Relaxed crystal structures

CrW2N3 (Cmcm), relaxed in r2SCAN:
{"group": "Cmcm", "cell": {"a": 2.87, "b": 5.042, "c": 16.935}, "sites": [["Cr", "4a", 0, 0, 0], ["W", "8f", 0, 0.1469, 0.1661], ["N", "4c", 0, 0.4804, 0.25], ["N", "8f", 0, 0.4754, 0.0912]]}

WN (P63mc), relaxed in r2SCAN:
{"group": "P6_3mc", "cell": {"a": 5.71, "c": 5.741}, "sites": [["W", "2a", 0, 0, 0.005], ["W", "6c", 0.488, 0.512, 0.0026], ["N", "2b", "1/3", "2/3", 0.2806], ["N", "6c", 0.167, 0.833, 0.7434]]}
